Relaxed structures: Im-3m Mo(100) on Fm-3m NbC(100)

5 cells of Mo(100) on 5 of NbC(100), with [021] along [01-3]; the film is strained by +0.5% and +0.5% in the plane and −0.2% along its normal. The learned potential PET-MAD placed the film on the substrate, for up to three pairs of terminations. DFT then relaxed up to 6 Å on each side of the interface, with the rest of the substrate held and the rest of the film rigid, and the same atoms of each slab alone.

The interface (C30Mo40Nb30), relaxed in r2SCAN+rVV10:
100
Lattice="3.1643 6.3287 0 -6.3287 3.1643 0 0 0 38.4" pbc="T T F"
C -6.325 3.164 7.093
C -3.161 3.164 7.093
C 0.004 3.164 7.093
C -3.161 6.329 7.093
C 0.004 6.329 7.093
Nb -1.579 1.585 7.31
Nb -4.743 4.749 7.31
Nb -1.579 4.749 7.31
Nb 1.586 4.749 7.31
Nb -1.579 7.913 7.31
C -1.58 1.581 9.375
Nb -6.327 3.164 9.431
Nb -3.162 3.164 9.431
Nb 0.002 3.164 9.431
C -4.745 4.746 9.375
C -1.58 4.746 9.375
C 1.584 4.746 9.375
Nb -3.162 6.329 9.431
Nb 0.002 6.329 9.431
C -1.58 7.91 9.375
C 0 0 11.628
Nb -1.582 1.582 11.628
C -3.164 3.164 11.628
C 0 3.164 11.628
Nb -4.746 4.747 11.628
Nb -1.582 4.747 11.628
Nb 1.582 4.747 11.628
C -3.164 6.329 11.628
C 0 6.329 11.628
Nb -1.582 7.911 11.628
C -4.744 4.744 13.85
Nb -0.003 0.002 13.873
C -1.589 1.579 13.857
Nb -3.158 3.167 13.868
Nb -0.002 3.166 13.878
C 1.585 4.747 13.869
C -1.582 4.754 13.872
Nb -3.167 6.329 13.872
Nb 0.003 6.322 13.863
C -1.583 7.912 13.869
C -0.002 3.163 16.046
Nb -1.587 7.901 16.008
Nb -1.637 1.553 16.083
C -6.323 3.17 16.08
C -3.155 3.168 16.092
Nb -4.708 4.739 16.058
Nb -1.57 4.795 16.101
Nb 1.585 4.756 16.1
C -3.17 6.339 16.114
C -0.007 6.326 16.134
Nb -0.061 3.075 18.131
Nb 0.045 0.096 18.209
Nb -3.093 3.247 18.238
C -4.747 4.772 18.328
Nb 0.106 6.233 18.337
Nb -3.303 6.317 18.286
C -1.61 1.575 18.374
C 1.573 4.728 18.55
C -1.556 4.803 18.585
C -1.531 8.419 19.762
Mo -2.472 1.741 20.436
Mo 0.027 3.969 20.529
Mo -4.514 4.222 20.453
Mo 2.577 5.323 20.5
Mo -1.781 6.224 20.507
Mo -0.238 1.484 21.971
Mo -2.191 3.984 21.988
Mo 0.38 5.945 22.02
Mo -4.049 6.499 21.996
Mo -1.512 8.42 22.046
Mo -2.465 1.795 23.599
Mo 0.047 3.681 23.598
Mo -4.391 4.315 23.601
Mo 2.575 5.577 23.598
Mo -1.85 6.202 23.617
Mo -0.261 1.469 25.109
Mo -2.17 3.996 25.113
Mo 0.368 5.903 25.124
Mo -4.071 6.529 25.12
Mo -1.531 8.424 25.121
Mo -2.478 1.784 26.724
Mo 0.054 3.682 26.724
Mo -4.377 4.315 26.724
Mo 2.585 5.581 26.724
Mo -1.845 6.214 26.724
Mo -0.262 1.468 28.25
Mo -2.161 4 28.25
Mo 0.371 5.899 28.25
Mo -4.059 6.531 28.25
Mo -1.528 8.43 28.25
Mo -2.475 1.784 29.906
Mo 0.057 3.682 29.906
Mo -4.373 4.315 29.906
Mo 2.588 5.581 29.906
Mo -1.842 6.214 29.906
Mo -0.254 1.469 31.247
Mo -2.153 4.001 31.247
Mo 0.379 5.899 31.247
Mo -4.051 6.532 31.247
Mo -1.52 8.431 31.247

The strained slab of Im-3m Mo(100) alone (Mo40), relaxed in r2SCAN+rVV10:
40
Lattice="3.1643 6.3287 0 -6.3287 3.1643 0 0 0 24" pbc="T T F"
Mo -2.365 1.663 6.69
Mo 0.166 3.561 6.69
Mo -4.264 4.194 6.69
Mo 2.698 5.46 6.69
Mo -1.732 6.093 6.69
Mo -0.153 1.346 8.018
Mo -2.052 3.877 8.018
Mo 0.48 5.776 8.018
Mo -3.95 6.409 8.018
Mo -1.419 8.307 8.018
Mo -2.369 1.663 9.693
Mo 0.162 3.562 9.693
Mo -4.268 4.195 9.693
Mo 2.694 5.46 9.693
Mo -1.736 6.093 9.693
Mo -0.154 1.346 11.177
Mo -2.052 3.877 11.177
Mo 0.479 5.776 11.177
Mo -3.951 6.409 11.177
Mo -1.419 8.307 11.177
Mo -2.369 1.662 12.797
Mo 0.163 3.561 12.797
Mo -4.267 4.194 12.797
Mo 2.694 5.46 12.797
Mo -1.736 6.093 12.797
Mo -0.153 1.347 14.323
Mo -2.052 3.879 14.323
Mo 0.48 5.777 14.323
Mo -3.95 6.41 14.323
Mo -1.419 8.309 14.323
Mo -2.366 1.662 15.979
Mo 0.166 3.561 15.979
Mo -4.264 4.194 15.979
Mo 2.697 5.459 15.979
Mo -1.733 6.092 15.979
Mo -0.145 1.348 17.32
Mo -2.043 3.88 17.32
Mo 0.488 5.778 17.32
Mo -3.942 6.411 17.32
Mo -1.411 8.31 17.32
